Relaxed point defects in SbPS4 (P-1)

Each is one defect in a periodic cell, named by the atoms that it adds and removes. Nearby atoms may have rearranged, and its site needn't be the most stable one. Unless it was free, the lattice is the bulk crystal's, which may come from another functional.

One interstitial H atom (HP24S96Sb24, charge +1), loosely relaxed in r2SCAN+rVV10:
145
Lattice="12.6436 -0.1762 -0.0002 -0.5885 13.0009 0.0207 -0.0285 -0.0006 22.477" pbc="T T T"
S 8.033 9.026 0.093
S 1.706 9.101 0.095
S 4.661 10.449 0.387
S 10.984 10.377 0.402
S 10.631 7.195 1.308
S 4.315 7.274 1.306
P 9.712 9.047 1.271
P 3.39 9.123 1.265
S 7.562 12.213 1.405
S 1.253 12.305 1.398
Sb 6.63 9.956 2.02
Sb 0.318 10.052 2.025
S 11.849 1.103 2.292
S 5.517 1.179 2.305
S 1.419 5.495 2.343
S 7.733 5.429 2.358
P 7.205 0.196 2.937
P 0.892 0.299 2.923
S 9.226 9.492 3.195
S 2.911 9.577 3.189
S 11.094 4.444 3.437
S 4.781 4.527 3.457
S 8.478 1.62 3.641
S 2.169 1.725 3.618
Sb 9.727 6.594 3.584
Sb 3.405 6.67 3.581
P 0.166 5.618 3.941
Sb 10.425 -0.078 4.049
P 6.489 5.538 3.964
Sb 4.091 0.012 4.053
S 6.104 11.764 4.307
S -0.201 11.873 4.305
S 6.02 7.438 4.528
S -0.287 7.526 4.498
S 7.451 4.675 5.581
S 1.113 4.756 5.567
S 5.01 1.646 5.744
S 11.334 1.569 5.732
S 9.229 11.836 6.764
S 2.901 11.919 6.804
S 9.197 7.575 7.01
S 2.875 7.658 6.973
Sb 6.559 6.372 7.217
Sb 0.229 6.467 7.187
P 10.335 0.715 7.323
P 4.015 0.8 7.344
S 10.881 4.666 7.609
S 4.562 4.751 7.599
Sb 6.64 12.697 7.708
Sb 0.319 12.778 7.737
S 8.66 1.789 7.834
S 2.35 1.879 7.86
S 6.022 9.787 8.144
S -0.244 9.89 8.189
P 3.333 6.207 8.321
P 9.66 6.117 8.354
S 11.569 0.784 8.939
S 5.274 0.873 8.945
S 7.958 5.188 9.012
S 1.629 5.27 8.965
Sb 9.776 9.343 9.294
Sb 3.478 9.438 9.267
S 4.308 7.142 9.888
S 10.646 7.059 9.909
S 7.561 12.047 9.973
S 1.195 12.19 10.03
P 6.557 10.248 10.061
P 0.225 10.369 10.108
S 7.782 8.882 10.937
S 1.464 9.015 10.997
S 7.173 2.445 11.246
S 11.165 10.265 11.246
S 4.858 10.364 11.199
S 0.856 2.596 11.259
S 4.225 3.829 11.391
S 10.524 3.781 11.466
P 5.446 2.539 12.381
P 11.797 2.504 12.422
S 1.484 5.838 12.433
S 4.485 0.719 12.495
S 10.852 0.673 12.516
S 7.697 5.65 12.658
Sb 8.581 3.313 13.119
Sb 2.272 3.52 13.099
H 1.034 8.831 13.323
S 4.227 7.607 13.388
S 10.415 7.507 13.496
S 0.435 11.92 13.613
S 6.783 12.01 13.593
P 2.476 6.766 13.968
P 8.72 6.602 14.157
S 12.318 3.037 14.308
S 5.915 3.06 14.288
S 1.214 8.351 14.606
S 3.396 11.048 14.696
S 9.692 10.983 14.691
Sb 11.73 0.036 14.796
Sb 5.373 0.18 14.793
S 7.515 8.014 14.983
P 1.699 12.087 15.208
P 8.017 12.075 15.209
Sb 5.459 6.458 15.342
Sb 11.657 6.243 15.366
S 9.307 5.156 15.528
S 2.693 5.507 15.51
S 2.757 0.988 15.709
S 9.163 0.935 15.769
S 0.719 11.229 16.813
S 7.014 11.202 16.787
S 10.947 8.102 16.899
S 4.617 8.227 16.916
S 12.192 5.274 18.008
S 5.935 5.412 18.004
S 12.228 0.926 18.235
S 5.894 1.034 18.256
P 11.825 7.207 18.547
Sb 7.917 12.807 18.517
Sb 1.593 12.876 18.508
P 5.51 7.325 18.556
S 9.839 11.086 18.933
Sb 2.292 6.205 18.988
Sb 8.601 6.165 18.992
S 3.53 11.177 18.957
S 0.915 8.347 19.054
S 7.216 8.308 19.11
S 2.76 3.3 19.374
S 9.074 3.251 19.359
P 11.123 12.511 19.618
P 4.805 12.61 19.638
S 4.24 7.445 20.147
S 10.584 7.379 20.153
S 0.171 11.706 20.249
S 6.501 11.633 20.26
Sb 11.682 2.757 20.544
Sb 5.365 2.852 20.555
S 10.759 0.498 21.147
S 4.451 0.595 21.173
S 1.365 5.631 21.234
S 7.698 5.57 21.249
P 8.608 3.705 21.284
P 2.28 3.767 21.292
S 7.336 2.397 22.183
S 0.996 2.468 22.186
S 10.296 3.72 22.45
S 3.958 3.796 22.468

One interstitial H atom (HP24S96Sb24, charge -1), loosely relaxed in r2SCAN+rVV10:
145
Lattice="12.6436 -0.1762 -0.0002 -0.5885 13.0009 0.0207 -0.0285 -0.0006 22.477" pbc="T T T"
S 1.716 9.091 0.111
S 8.14 8.934 0.163
S 4.695 10.389 0.393
S 10.987 10.478 0.593
S 4.287 7.22 1.312
P 3.405 9.076 1.267
P 9.774 9.058 1.403
S 7.603 12.109 1.42
S 10.84 7.303 1.518
S 1.317 12.245 1.459
Sb 6.654 9.834 2.037
Sb 0.354 9.971 2.121
S 1.321 5.673 2.213
S 5.541 1.048 2.307
S 11.936 1.065 2.328
S 7.792 5.573 2.341
P 7.24 0.098 2.937
P 0.949 0.215 2.975
S 2.952 9.532 3.208
S 9.178 9.49 3.308
H 0.69 3.283 3.405
S 4.797 4.508 3.402
S 10.99 4.392 3.469
S 8.494 1.541 3.637
Sb 3.381 6.597 3.616
P 0.361 4.621 3.657
S 2.244 1.584 3.76
P 6.522 5.573 3.845
Sb 10.133 6.785 3.93
Sb 10.448 -0.139 4.057
Sb 3.577 12.857 4.121
S 6.163 11.668 4.329
S -0.19 11.773 4.328
S 5.888 7.444 4.472
S 12.253 7.838 4.743
S 7.418 4.747 5.529
S 1.179 4.74 5.56
S 11.355 1.524 5.727
S 5.056 1.574 5.737
S 9.205 11.828 6.721
Sb 0.172 6.711 6.839
S 2.9 11.899 6.812
S 2.885 7.635 6.936
S 8.967 7.823 6.963
S 10.71 4.946 7.101
Sb 6.398 6.375 7.134
P 10.331 0.695 7.319
P 4.016 0.792 7.344
S 4.5 4.711 7.56
Sb 0.327 12.748 7.722
Sb 6.618 12.703 7.703
S 8.678 1.796 7.819
S 2.365 1.879 7.841
P 9.557 6.259 8.132
S 6.003 9.833 8.093
S -0.219 9.919 8.134
P 3.229 6.134 8.321
S 11.553 0.713 8.941
S 1.569 5.258 8.94
S 7.939 5.262 8.89
S 5.265 0.857 8.953
Sb 3.423 9.377 9.248
Sb 9.756 9.395 9.229
S 10.636 7.085 9.698
S 4.282 7.108 9.847
P 6.53 10.245 10.014
S 7.531 12.056 9.968
S 1.206 12.177 10.014
P 0.236 10.348 10.08
S 7.781 8.873 10.852
S 1.464 8.991 10.958
S 11.181 10.237 11.215
S 4.851 10.314 11.179
S 7.154 2.503 11.261
S 0.822 2.587 11.265
S 10.528 3.823 11.497
S 4.201 3.882 11.47
P 11.769 2.497 12.417
P 5.449 2.576 12.407
S 4.491 0.743 12.497
S 10.799 0.67 12.504
S 7.705 5.703 12.581
S 1.395 5.797 12.577
Sb 8.567 3.412 13.166
Sb 2.247 3.5 13.152
S 10.394 7.559 13.484
S 4.073 7.656 13.501
S 6.749 11.929 13.6
S 0.425 12.024 13.602
P 8.682 6.641 14.142
P 2.363 6.726 14.149
S 12.262 2.975 14.33
S 5.934 3.059 14.321
S 9.678 10.97 14.679
S 3.351 11.057 14.68
Sb 11.696 0.077 14.779
Sb 5.374 0.16 14.777
S 7.455 8.102 14.856
S 1.132 8.183 14.868
P 8 12.029 15.203
P 1.677 12.122 15.206
Sb 11.771 6.385 15.281
Sb 5.453 6.476 15.285
S 9.144 5.205 15.503
S 2.833 5.288 15.505
S 9.091 0.913 15.75
S 2.776 1.004 15.749
S 7.025 11.161 16.807
S 0.696 11.255 16.807
S 10.903 8.08 16.938
S 4.595 8.175 16.938
S 12.297 5.296 18.001
S 5.98 5.387 18.007
S 12.231 0.948 18.244
S 5.909 1.027 18.236
Sb 7.918 12.805 18.494
Sb 1.595 12.891 18.5
P 11.844 7.199 18.558
P 5.526 7.291 18.561
Sb 2.287 6.229 18.938
S 3.532 11.185 18.941
Sb 8.607 6.139 18.956
S 9.856 11.104 18.951
S 7.239 8.286 19.094
S 0.917 8.373 19.073
S 9.105 3.238 19.362
S 2.787 3.325 19.355
P 11.135 12.534 19.635
P 4.813 12.612 19.626
S 10.599 7.329 20.164
S 4.271 7.418 20.157
S 6.505 11.636 20.256
S 0.181 11.733 20.269
Sb 5.389 2.864 20.546
Sb 11.707 2.79 20.551
S 10.78 0.528 21.162
S 4.459 0.603 21.155
S 1.394 5.649 21.214
S 7.704 5.553 21.23
P 8.624 3.701 21.285
P 2.311 3.795 21.276
S 7.355 2.38 22.173
S 1.038 2.481 22.172
S 3.994 3.817 22.448
S 10.309 3.738 22.455

One interstitial H atom (HP24S96Sb24, atomic moments summing to 0.6 μB), loosely relaxed in r2SCAN+rVV10:
145
Lattice="12.6436 -0.1762 -0.0002 -0.5885 13.0009 0.0207 -0.0285 -0.0006 22.477" pbc="T T T"
S 7.985 9.009 0.101
S 1.801 9.062 0.124
S 10.985 10.272 0.3
S 4.653 10.579 0.584
S 10.583 7.1 1.174
P 9.7 8.974 1.211
P 3.427 9.165 1.372
S 1.236 12.242 1.375
S 7.629 12.239 1.435
S 4.45 7.367 1.451
Sb 0.281 9.986 1.968
Sb 6.689 9.992 2.111
S 11.828 1.007 2.266
S 5.586 1.239 2.303
S 7.914 4.853 2.26
S 1.532 5.622 2.343
P 0.877 0.225 2.905
P 7.251 0.235 2.947
S 9.309 9.422 3.155
S 11.221 4.373 3.333
S 2.821 9.549 3.283
S 4.769 4.514 3.411
Sb 9.781 6.419 3.462
S 2.139 1.671 3.595
S 8.537 1.62 3.694
Sb 3.528 6.767 3.726
P 6.624 5.244 3.758
P 0.233 5.647 3.885
Sb 4.117 0.029 4.032
Sb 10.434 -0.13 4.074
S -0.206 11.802 4.289
S 6.137 11.79 4.31
S 12.215 7.331 4.417
S 5.836 7.941 4.796
S 1.148 4.835 5.549
S 7.457 4.714 5.568
H 5.024 8.694 5.594
S 11.371 1.533 5.726
S 5.001 1.687 5.702
S 2.908 11.954 6.721
S 9.23 11.843 6.803
S 9.217 7.544 6.935
S 2.718 7.847 6.991
Sb 6.559 6.524 7.115
Sb 0.148 6.475 7.195
P 10.345 0.73 7.334
P 4.01 0.83 7.303
S 4.466 4.946 7.359
S 10.873 4.632 7.615
Sb 6.651 12.703 7.737
Sb 0.305 12.806 7.711
S 8.687 1.819 7.832
S 2.338 1.903 7.817
S -0.289 9.909 8.136
P 3.276 6.339 8.24
S 6.098 9.847 8.172
P 9.62 6.094 8.319
S 11.597 0.816 8.938
S 5.243 0.896 8.917
S 7.921 5.186 8.936
S 1.604 5.369 8.946
Sb 9.761 9.343 9.292
Sb 3.438 9.523 9.322
S 4.303 7.201 9.809
S 10.613 7.045 9.873
S 7.533 12.129 10.024
S 1.213 12.179 9.981
P 6.571 10.299 10.105
P 0.222 10.365 10.051
S 1.472 9.027 10.946
S 7.804 8.955 10.998
S 11.17 10.264 11.201
S 7.147 2.499 11.279
S 0.827 2.587 11.276
S 4.871 10.37 11.252
S 10.525 3.818 11.514
S 4.206 3.917 11.512
P 11.771 2.493 12.426
P 5.447 2.586 12.424
S 10.799 0.668 12.512
S 4.473 0.762 12.509
S 7.699 5.696 12.59
S 1.377 5.783 12.586
Sb 8.562 3.406 13.188
Sb 2.242 3.495 13.186
S 10.383 7.572 13.487
S 4.068 7.652 13.481
S 0.426 12.024 13.592
S 6.754 11.956 13.601
P 8.678 6.643 14.145
P 2.358 6.732 14.138
S 12.265 2.965 14.342
S 5.937 3.058 14.342
S 9.672 10.963 14.684
S 3.356 11.051 14.673
Sb 11.696 0.066 14.782
Sb 5.37 0.162 14.782
S 7.45 8.099 14.87
S 1.13 8.192 14.852
P 8.001 12.032 15.209
P 1.678 12.111 15.194
Sb 11.777 6.387 15.26
Sb 5.449 6.473 15.271
S 9.152 5.204 15.502
S 2.822 5.295 15.502
S 9.105 0.909 15.771
S 2.77 0.993 15.751
S 0.698 11.247 16.797
S 7.011 11.167 16.805
S 10.908 8.086 16.914
S 4.572 8.171 16.927
S 12.309 5.304 17.978
S 5.968 5.389 17.989
S 12.237 0.942 18.224
S 5.906 1.03 18.236
P 11.842 7.205 18.534
P 5.515 7.295 18.546
Sb 7.919 12.801 18.491
Sb 1.607 12.887 18.473
Sb 8.598 6.146 18.903
Sb 2.281 6.241 18.923
S 9.857 11.096 18.912
S 3.536 11.182 18.929
S 7.233 8.287 19.062
S 0.91 8.378 19.072
S 9.135 3.244 19.287
S 2.772 3.325 19.326
P 11.138 12.517 19.606
P 4.809 12.61 19.624
S 10.586 7.321 20.131
S 4.27 7.42 20.153
S 0.183 11.719 20.239
S 6.494 11.636 20.264
Sb 11.722 2.765 20.489
Sb 5.372 2.866 20.482
S 10.782 0.519 21.127
S 4.443 0.618 21.135
P 8.633 3.68 21.207
S 7.704 5.527 21.18
S 1.375 5.636 21.197
P 2.304 3.79 21.251
S 7.369 2.329 22.059
S 1.036 2.466 22.139
S 10.304 3.705 22.399
S 3.99 3.831 22.414
